Relaxed structures from a DFT study of these cases, among others:
- the reaction AlBr* + F* + HBr(g) → AlBr2* + HF(g) at a top Al atom (originally bonded to 4 F and 2 O) on amorphous AlOF
- the reaction AlBr2* + F* → Al vacancy + AlFBr2(g) at a top Al atom (originally bonded to 4 F and 2 O) on amorphous AlOF
- the reaction Al* + 3 F* → Al vacancy + AlF3(g) at a top Al atom (originally bonded to 4 F and 2 O) on amorphous AlOF
- the reaction Al* + 3 F* + 2 HBr(g) → Al vacancy + AlFBr2(g) + 2 HF(g) at a top Al atom (originally bonded to 4 F and 2 O) on amorphous AlOF
- the vacancy left by removing a top Al atom (originally bonded to 4 F and 2 O) and 3 F on amorphous AlOF
- gaseous AlFBr2
- the reaction AlBr* + F* + SiBr4(g) → AlBr2* + SiFBr3(g) at a top Al atom (originally bonded to 4 F and 2 O) on amorphous AlOF
- the reaction Al* + 3 F* + 2 SiBr4(g) → Al vacancy + AlFBr2(g) + 2 SiFBr3(g) at a top Al atom (originally bonded to 4 F and 2 O) on amorphous AlOF

They can include metastable forms and reference structures, such as a clean host or a free molecule. Learned potentials proposed many of the starting structures, and made any amorphous part.

A slab (Al36Br2F34O36), relaxed in r2SCAN+rVV10 with the first 50 atoms held:
108
Lattice="11.8 0 0 0 11.8 0 0 0 30" pbc="T T F"
F 10.697 7.894 6
F 9.956 0.698 6.312
F 0.081 10.541 6.388
F 7.578 2.884 6.626
F 10.168 3.12 6.922
Al 11.182 9.065 7.038
F 0.736 4.896 7.112
F 4.406 11.67 7.09
F 0.494 1.266 7.216
F 5.581 4.692 7.21
Al 8.903 1.732 7.39
Al 10.992 11.716 7.613
F 3.149 5.864 7.743
O 7.801 0.434 7.751
O 10.007 10.14 7.834
Al 11.315 3.894 7.93
F 7.989 8.231 7.868
F 2.638 10.022 7.952
Al 6.657 3.512 8.078
O 0.449 8.503 8.326
O 5.63 2.116 8.474
Al 1.987 4.706 8.517
Al 3.735 11.307 8.586
O 10.121 1.186 8.706
Al 4.669 5.369 8.722
Al 6.506 0.613 8.793
F 8.25 3.054 8.789
O 0.904 3.211 8.783
F 10.396 4.955 8.819
Al 1.187 1.349 8.881
O 0.516 11.398 8.9
O 2.969 1.115 9.017
O 3.532 3.892 8.958
O 5.281 7.063 9.12
Al 8.951 9.459 9.069
Al 6.886 7.761 9.151
Al 1.305 9.852 9.228
F 1.041 6.029 9.378
O 5.343 11.234 9.398
Al 4.187 2.355 9.492
O 6.14 4.533 9.494
Al 11.675 7.544 9.806
O 9.956 8.141 9.762
O 7.263 9.385 9.835
O 7.86 6.577 10.014
F 2.766 10.49 10.148
Al 9.255 0.782 10.188
F 3.42 5.972 10.242
F 9.342 10.8 10.253
O 7.462 0.971 10.381
F 0.796 1.441 10.608
O 0.734 8.898 10.707
Al 5.917 10.289 10.813
Al 6.985 5.265 10.895
Al 4.428 7.232 10.892
O 4.863 8.918 10.978
O 4.972 2.049 11.077
O 11.006 6.403 11.138
Al 9.279 7.077 11.07
Al 6.715 2.111 11.541
F 2.457 3.451 11.512
O 10.039 1.235 11.613
F 0.037 3.509 11.703
O 7.516 3.692 11.74
O 5.582 6.07 11.687
O 4.696 11.161 11.994
F 2.673 1.114 12.121
Al 1.158 2.148 12.155
Al 11.686 5.195 12.186
O 3.191 7.792 12.19
Al 3.708 9.619 12.249
F 6.914 9.904 12.346
O 8.246 5.993 12.372
O 9.182 8.253 12.415
Al 0.607 9.379 12.387
Al 4.513 1.051 12.612
O 2.081 10.262 12.829
Al 10.554 0.302 12.934
O 1.454 5.431 12.913
O 10.957 10.285 12.888
O 6.354 1.288 13.085
Al 2.86 4.161 13.112
F 10.274 4.731 13.066
O 0.448 0.856 13.212
Al 8.373 4.417 13.218
F 0.689 7.884 13.245
Al 9.261 9.784 13.318
F 4.11 2.893 13.36
Al 5.472 5.998 13.437
Al 2.387 6.876 13.469
O 8.933 11.522 13.636
F 1.648 3.006 13.727
O 3.801 5.546 13.676
Al 8.192 7.357 13.689
F 4.622 9.317 13.818
F 6.598 4.74 13.947
O 6.359 7.452 13.872
Al 1.861 11.695 13.877
Al 6.392 9.267 13.992
F 3.541 0.461 14.146
Al 7.434 0.539 14.316
O 8.127 9.034 14.455
Br 9.07 2.627 14.551
F 6.345 10.901 14.596
F 2.501 7.475 15.01
Br 9.052 6.069 15.415
F 1.322 11.23 15.362
F 7.321 0.885 15.935

A slab (Al36Br2F34O36), relaxed in r2SCAN+rVV10 with the first 50 atoms held:
108
Lattice="11.8 0 0 0 11.8 0 0 0 30" pbc="T T F"
F 10.697 7.894 6
F 9.956 0.698 6.312
F 0.081 10.541 6.388
F 7.578 2.884 6.626
F 10.168 3.12 6.922
Al 11.182 9.065 7.038
F 0.736 4.896 7.112
F 4.406 11.67 7.09
F 0.494 1.266 7.216
F 5.581 4.692 7.21
Al 8.903 1.732 7.39
Al 10.992 11.716 7.613
F 3.149 5.864 7.743
O 7.801 0.434 7.751
O 10.007 10.14 7.834
Al 11.315 3.894 7.93
F 7.989 8.231 7.868
F 2.638 10.022 7.952
Al 6.657 3.512 8.078
O 0.449 8.503 8.326
O 5.63 2.116 8.474
Al 1.987 4.706 8.517
Al 3.735 11.307 8.586
O 10.121 1.186 8.706
Al 4.669 5.369 8.722
Al 6.506 0.613 8.793
F 8.25 3.054 8.789
O 0.904 3.211 8.783
F 10.396 4.955 8.819
Al 1.187 1.349 8.881
O 0.516 11.398 8.9
O 2.969 1.115 9.017
O 3.532 3.892 8.958
O 5.281 7.063 9.12
Al 8.951 9.459 9.069
Al 6.886 7.761 9.151
Al 1.305 9.852 9.228
F 1.041 6.029 9.378
O 5.343 11.234 9.398
Al 4.187 2.355 9.492
O 6.14 4.533 9.494
Al 11.675 7.544 9.806
O 9.956 8.141 9.762
O 7.263 9.385 9.835
O 7.86 6.577 10.014
F 2.766 10.49 10.148
Al 9.255 0.782 10.188
F 3.42 5.972 10.242
F 9.342 10.8 10.253
O 7.462 0.971 10.381
F 0.776 1.451 10.603
O 0.73 8.902 10.708
Al 5.924 10.291 10.816
Al 6.998 5.254 10.923
Al 4.437 7.225 10.897
O 4.887 8.909 10.998
O 4.973 2.054 11.076
O 10.995 6.392 11.107
Al 9.274 7.068 11.052
Al 6.719 2.106 11.54
F 2.399 3.455 11.493
O 10.04 1.215 11.612
F 11.767 3.505 11.73
O 5.57 6.041 11.715
O 7.553 3.663 11.764
O 4.697 11.161 11.99
F 2.663 1.119 12.106
Al 1.129 2.146 12.155
Al 11.692 5.208 12.157
O 3.195 7.802 12.19
O 8.23 5.934 12.333
Al 3.721 9.615 12.261
O 9.177 8.218 12.412
Al 0.602 9.397 12.384
F 6.929 9.921 12.373
Al 4.499 1.054 12.595
O 2.087 10.258 12.836
O 1.441 5.451 12.875
O 10.95 10.286 12.903
Al 10.533 0.324 12.971
O 6.353 1.263 13.069
Al 2.82 4.177 13.088
O 0.452 0.84 13.209
Al 8.532 4.386 13.204
F 10.34 4.889 13.169
F 0.67 7.889 13.226
F 4.059 2.901 13.326
Al 9.268 9.751 13.321
Al 5.397 6.034 13.471
Al 2.356 6.896 13.457
O 8.91 11.491 13.642
F 1.61 3.025 13.715
O 3.726 5.577 13.668
Al 8.201 7.297 13.681
F 4.656 9.332 13.828
O 6.368 7.45 13.855
Al 1.864 11.694 13.877
Al 6.429 9.25 14.009
F 3.545 0.47 14.134
Al 7.422 0.516 14.287
Br 9.45 2.572 14.47
O 8.164 8.97 14.476
Br 6.503 4.351 14.7
F 8.896 6.17 14.742
F 6.407 10.871 14.683
F 2.477 7.526 14.988
F 1.342 11.241 15.372
F 7.292 1.123 15.818

A slab (Al36Br2F34O36), relaxed in r2SCAN+rVV10 with the first 50 atoms held:
108
Lattice="11.8 0 0 0 11.8 0 0 0 30" pbc="T T F"
F 10.697 7.894 6
F 9.956 0.698 6.312
F 0.081 10.541 6.388
F 7.578 2.884 6.626
F 10.168 3.12 6.922
Al 11.182 9.065 7.038
F 0.736 4.896 7.112
F 4.406 11.67 7.09
F 0.494 1.266 7.216
F 5.581 4.692 7.21
Al 8.903 1.732 7.39
Al 10.992 11.716 7.613
F 3.149 5.864 7.743
O 7.801 0.434 7.751
O 10.007 10.14 7.834
Al 11.315 3.894 7.93
F 7.989 8.231 7.868
F 2.638 10.022 7.952
Al 6.657 3.512 8.078
O 0.449 8.503 8.326
O 5.63 2.116 8.474
Al 1.987 4.706 8.517
Al 3.735 11.307 8.586
O 10.121 1.186 8.706
Al 4.669 5.369 8.722
Al 6.506 0.613 8.793
F 8.25 3.054 8.789
O 0.904 3.211 8.783
F 10.396 4.955 8.819
Al 1.187 1.349 8.881
O 0.516 11.398 8.9
O 2.969 1.115 9.017
O 3.532 3.892 8.958
O 5.281 7.063 9.12
Al 8.951 9.459 9.069
Al 6.886 7.761 9.151
Al 1.305 9.852 9.228
F 1.041 6.029 9.378
O 5.343 11.234 9.398
Al 4.187 2.355 9.492
O 6.14 4.533 9.494
Al 11.675 7.544 9.806
O 9.956 8.141 9.762
O 7.263 9.385 9.835
O 7.86 6.577 10.014
F 2.766 10.49 10.148
Al 9.255 0.782 10.188
F 3.42 5.972 10.242
F 9.342 10.8 10.253
O 7.462 0.971 10.381
F 0.776 1.45 10.603
O 0.73 8.902 10.708
Al 5.924 10.291 10.816
Al 6.998 5.254 10.924
Al 4.437 7.225 10.897
O 4.888 8.909 10.998
O 4.973 2.054 11.076
O 10.995 6.391 11.107
Al 9.274 7.068 11.052
Al 6.719 2.107 11.541
F 2.399 3.454 11.492
O 10.039 1.215 11.613
F 11.768 3.505 11.73
O 5.57 6.041 11.716
O 7.553 3.663 11.765
O 4.697 11.161 11.99
F 2.662 1.119 12.106
Al 1.129 2.145 12.155
Al 11.692 5.208 12.156
O 3.195 7.802 12.19
O 8.23 5.935 12.333
Al 3.721 9.615 12.26
O 9.178 8.218 12.413
Al 0.602 9.397 12.384
F 6.929 9.921 12.373
Al 4.499 1.054 12.595
O 2.087 10.258 12.835
O 1.44 5.45 12.874
O 10.95 10.286 12.903
Al 10.533 0.324 12.971
O 6.353 1.263 13.069
Al 2.82 4.177 13.088
O 0.452 0.84 13.209
Al 8.532 4.387 13.206
F 10.34 4.889 13.169
F 0.67 7.889 13.226
F 4.059 2.901 13.326
Al 9.268 9.75 13.322
Al 5.397 6.034 13.471
Al 2.355 6.896 13.457
O 8.911 11.491 13.643
F 1.61 3.025 13.715
O 3.725 5.577 13.668
Al 8.2 7.297 13.68
F 4.656 9.333 13.828
O 6.368 7.45 13.855
Al 1.864 11.694 13.877
Al 6.428 9.25 14.009
F 3.545 0.469 14.134
Al 7.423 0.516 14.288
Br 9.45 2.572 14.471
O 8.164 8.969 14.476
Br 6.501 4.35 14.7
F 8.895 6.166 14.74
F 6.407 10.871 14.683
F 2.476 7.526 14.988
F 1.343 11.241 15.373
F 7.292 1.122 15.819

A slab (Al36Br2F34O36), relaxed in r2SCAN+rVV10 with the first 50 atoms held:
108
Lattice="11.8 0 0 0 11.8 0 0 0 30" pbc="T T F"
F 10.697 7.894 6
F 9.956 0.698 6.312
F 0.081 10.541 6.388
F 7.578 2.884 6.626
F 10.168 3.12 6.922
Al 11.182 9.065 7.038
F 0.736 4.896 7.112
F 4.406 11.67 7.09
F 0.494 1.266 7.216
F 5.581 4.692 7.21
Al 8.903 1.732 7.39
Al 10.992 11.716 7.613
F 3.149 5.864 7.743
O 7.801 0.434 7.751
O 10.007 10.14 7.834
Al 11.315 3.894 7.93
F 7.989 8.231 7.868
F 2.638 10.022 7.952
Al 6.657 3.512 8.078
O 0.449 8.503 8.326
O 5.63 2.116 8.474
Al 1.987 4.706 8.517
Al 3.735 11.307 8.586
O 10.121 1.186 8.706
Al 4.669 5.369 8.722
Al 6.506 0.613 8.793
F 8.25 3.054 8.789
O 0.904 3.211 8.783
F 10.396 4.955 8.819
Al 1.187 1.349 8.881
O 0.516 11.398 8.9
O 2.969 1.115 9.017
O 3.532 3.892 8.958
O 5.281 7.063 9.12
Al 8.951 9.459 9.069
Al 6.886 7.761 9.151
Al 1.305 9.852 9.228
F 1.041 6.029 9.378
O 5.343 11.234 9.398
Al 4.187 2.355 9.492
O 6.14 4.533 9.494
Al 11.675 7.544 9.806
O 9.956 8.141 9.762
O 7.263 9.385 9.835
O 7.86 6.577 10.014
F 2.766 10.49 10.148
Al 9.255 0.782 10.188
F 3.42 5.972 10.242
F 9.342 10.8 10.253
O 7.462 0.971 10.381
F 0.817 1.459 10.611
O 0.759 8.876 10.706
Al 5.932 10.302 10.813
Al 6.978 5.272 10.9
Al 4.443 7.236 10.9
O 4.905 8.917 11.002
O 4.93 2.037 11.061
Al 9.277 7.056 11.084
O 10.992 6.384 11.178
Al 6.658 2.1 11.491
F 2.458 3.451 11.485
O 10.105 1.259 11.564
F 0.019 3.576 11.661
O 7.42 3.679 11.666
O 5.597 6.079 11.729
O 4.696 11.171 11.976
Al 1.159 2.199 12.145
F 2.665 1.12 12.152
Al 11.744 5.237 12.247
O 3.244 7.823 12.229
Al 3.755 9.633 12.281
F 6.964 10.022 12.34
O 8.328 5.854 12.427
O 9.149 8.241 12.406
Al 0.652 9.375 12.38
Al 4.51 1.049 12.61
O 1.554 5.483 12.821
O 2.11 10.273 12.832
O 10.989 10.277 12.827
Al 10.62 0.291 12.858
O 6.314 1.298 13.032
Al 8.338 4.15 13.145
Al 2.902 4.206 13.071
O 0.465 0.895 13.205
F 4.116 2.929 13.327
F 0.717 7.885 13.25
Al 9.283 9.813 13.278
Al 5.452 6.128 13.49
Al 2.42 6.908 13.49
F 8.551 2.444 13.606
O 9.021 11.591 13.58
F 1.666 3.067 13.699
O 3.801 5.6 13.703
Al 8.225 7.371 13.743
O 6.395 7.565 13.834
F 4.701 9.44 13.864
Al 1.891 11.732 13.851
Al 6.48 9.406 14.013
F 3.577 0.48 14.152
Al 7.582 0.748 14.175
Br 10.573 4.493 14.161
O 8.187 9.111 14.452
F 6.524 11.062 14.632
Br 6.583 4.459 14.791
F 8.893 6.586 15.042
F 2.518 7.53 15.024
F 1.349 11.275 15.338
F 7.645 1.329 15.722

A slab (Al36Br2F34O36), relaxed in r2SCAN+rVV10 with the first 50 atoms held:
108
Lattice="11.8 0 0 0 11.8 0 0 0 30" pbc="T T F"
F 10.697 7.894 6
F 9.956 0.698 6.312
F 0.081 10.541 6.388
F 7.578 2.884 6.626
F 10.168 3.12 6.922
Al 11.182 9.065 7.038
F 0.736 4.896 7.112
F 4.406 11.67 7.09
F 0.494 1.266 7.216
F 5.581 4.692 7.21
Al 8.903 1.732 7.39
Al 10.992 11.716 7.613
F 3.149 5.864 7.743
O 7.801 0.434 7.751
O 10.007 10.14 7.834
Al 11.315 3.894 7.93
F 7.989 8.231 7.868
F 2.638 10.022 7.952
Al 6.657 3.512 8.078
O 0.449 8.503 8.326
O 5.63 2.116 8.474
Al 1.987 4.706 8.517
Al 3.735 11.307 8.586
O 10.121 1.186 8.706
Al 4.669 5.369 8.722
Al 6.506 0.613 8.793
F 8.25 3.054 8.789
O 0.904 3.211 8.783
F 10.396 4.955 8.819
Al 1.187 1.349 8.881
O 0.516 11.398 8.9
O 2.969 1.115 9.017
O 3.532 3.892 8.958
O 5.281 7.063 9.12
Al 8.951 9.459 9.069
Al 6.886 7.761 9.151
Al 1.305 9.852 9.228
F 1.041 6.029 9.378
O 5.343 11.234 9.398
Al 4.187 2.355 9.492
O 6.14 4.533 9.494
Al 11.675 7.544 9.806
O 9.956 8.141 9.762
O 7.263 9.385 9.835
O 7.86 6.577 10.014
F 2.766 10.49 10.148
Al 9.255 0.782 10.188
F 3.42 5.972 10.242
F 9.342 10.8 10.253
O 7.462 0.971 10.381
F 0.761 1.415 10.596
O 0.779 8.859 10.703
Al 5.951 10.326 10.838
Al 6.99 5.261 10.914
Al 4.463 7.218 10.93
O 4.935 2.059 11.053
Al 9.275 7.048 11.053
O 10.987 6.369 11.16
O 5.032 8.871 11.151
Al 6.667 2.144 11.471
F 2.445 3.424 11.502
O 10.034 1.163 11.645
F 0.042 3.452 11.693
O 7.503 3.671 11.727
O 5.576 6.032 11.722
F 2.682 1.084 12.036
O 4.688 11.136 12.025
Al 1.169 2.089 12.141
Al 11.629 5.122 12.203
F 7.189 10.626 12.194
O 3.25 7.762 12.257
O 8.209 5.938 12.369
O 9.114 8.211 12.387
Al 0.719 9.3 12.39
Al 3.854 9.554 12.424
Al 4.456 1.044 12.565
Al 10.641 0.166 12.881
O 1.408 5.372 12.927
O 2.163 10.181 12.909
O 11.042 10.152 12.881
O 6.29 1.264 12.976
F 10.193 4.518 13.014
Al 2.822 4.111 13.108
O 0.495 0.762 13.189
F 0.722 7.804 13.239
F 4.083 2.844 13.342
Al 8.314 4.35 13.264
Al 9.345 9.649 13.361
Al 5.433 5.943 13.479
Al 2.38 6.809 13.487
Al 7.393 0.066 13.577
Al 8.091 7.32 13.64
F 1.63 2.934 13.716
O 3.76 5.479 13.686
O 9.093 11.394 13.65
F 6.534 4.652 13.939
Al 1.864 11.608 13.934
O 6.321 7.342 14.023
F 4.759 9.359 13.975
F 3.497 0.469 14.135
O 8.12 8.971 14.454
Br 8.657 2.429 14.648
Al 6.332 9.022 14.847
F 6.534 10.943 14.753
F 2.491 7.417 15.025
Br 9.069 5.972 15.316
F 1.287 11.188 15.415
F 5.958 8.865 16.435

A slab (Al36Br2F34O36), relaxed in r2SCAN+rVV10 with the first 50 atoms held:
108
Lattice="11.8 0 0 0 11.8 0 0 0 30" pbc="T T F"
F 10.697 7.894 6
F 9.956 0.698 6.312
F 0.081 10.541 6.388
F 7.578 2.884 6.626
F 10.168 3.12 6.922
Al 11.182 9.065 7.038
F 0.736 4.896 7.112
F 4.406 11.67 7.09
F 0.494 1.266 7.216
F 5.581 4.692 7.21
Al 8.903 1.732 7.39
Al 10.992 11.716 7.613
F 3.149 5.864 7.743
O 7.801 0.434 7.751
O 10.007 10.14 7.834
Al 11.315 3.894 7.93
F 7.989 8.231 7.868
F 2.638 10.022 7.952
Al 6.657 3.512 8.078
O 0.449 8.503 8.326
O 5.63 2.116 8.474
Al 1.987 4.706 8.517
Al 3.735 11.307 8.586
O 10.121 1.186 8.706
Al 4.669 5.369 8.722
Al 6.506 0.613 8.793
F 8.25 3.054 8.789
O 0.904 3.211 8.783
F 10.396 4.955 8.819
Al 1.187 1.349 8.881
O 0.516 11.398 8.9
O 2.969 1.115 9.017
O 3.532 3.892 8.958
O 5.281 7.063 9.12
Al 8.951 9.459 9.069
Al 6.886 7.761 9.151
Al 1.305 9.852 9.228
F 1.041 6.029 9.378
O 5.343 11.234 9.398
Al 4.187 2.355 9.492
O 6.14 4.533 9.494
Al 11.675 7.544 9.806
O 9.956 8.141 9.762
O 7.263 9.385 9.835
O 7.86 6.577 10.014
F 2.766 10.49 10.148
Al 9.255 0.782 10.188
F 3.42 5.972 10.242
F 9.342 10.8 10.253
O 7.462 0.971 10.381
F 0.742 1.422 10.591
O 0.767 8.873 10.707
Al 5.938 10.305 10.816
Al 7.004 5.244 10.939
Al 4.468 7.205 10.935
Al 9.275 7.044 11.041
O 4.956 2.05 11.061
O 10.989 6.37 11.11
O 5.024 8.861 11.145
Al 6.694 2.14 11.505
F 2.391 3.413 11.474
O 10.033 1.137 11.645
F 11.767 3.448 11.71
O 5.567 6.001 11.749
O 7.533 3.66 11.786
F 2.665 1.079 12.035
O 4.7 11.131 12.034
Al 1.13 2.086 12.144
Al 11.667 5.15 12.139
F 7.166 10.528 12.181
O 8.216 5.905 12.308
O 3.25 7.766 12.255
O 9.155 8.169 12.421
Al 0.712 9.321 12.394
Al 3.859 9.545 12.436
Al 4.445 1.045 12.559
Al 10.6 0.193 12.94
O 1.419 5.395 12.857
O 2.168 10.181 12.915
O 11.048 10.163 12.942
O 6.324 1.237 13.009
Al 2.791 4.124 13.072
F 10.323 4.766 13.146
O 0.485 0.757 13.197
F 0.699 7.807 13.215
F 4.032 2.837 13.302
Al 8.497 4.398 13.303
Al 9.385 9.594 13.423
Al 5.363 5.967 13.509
Al 2.352 6.826 13.471
Al 7.335 11.729 13.515
Al 8.127 7.238 13.643
F 1.593 2.962 13.699
O 3.691 5.506 13.673
O 9.039 11.341 13.651
Al 1.863 11.615 13.932
O 6.352 7.331 13.98
F 4.777 9.314 13.976
F 3.504 0.472 14.129
Br 9.224 2.465 14.542
O 8.197 8.854 14.534
F 8.8 5.966 14.637
Br 6.387 4.241 14.711
F 6.548 10.837 14.755
Al 6.369 8.949 14.861
F 2.45 7.447 15.006
F 1.311 11.202 15.425
F 5.962 8.769 16.438
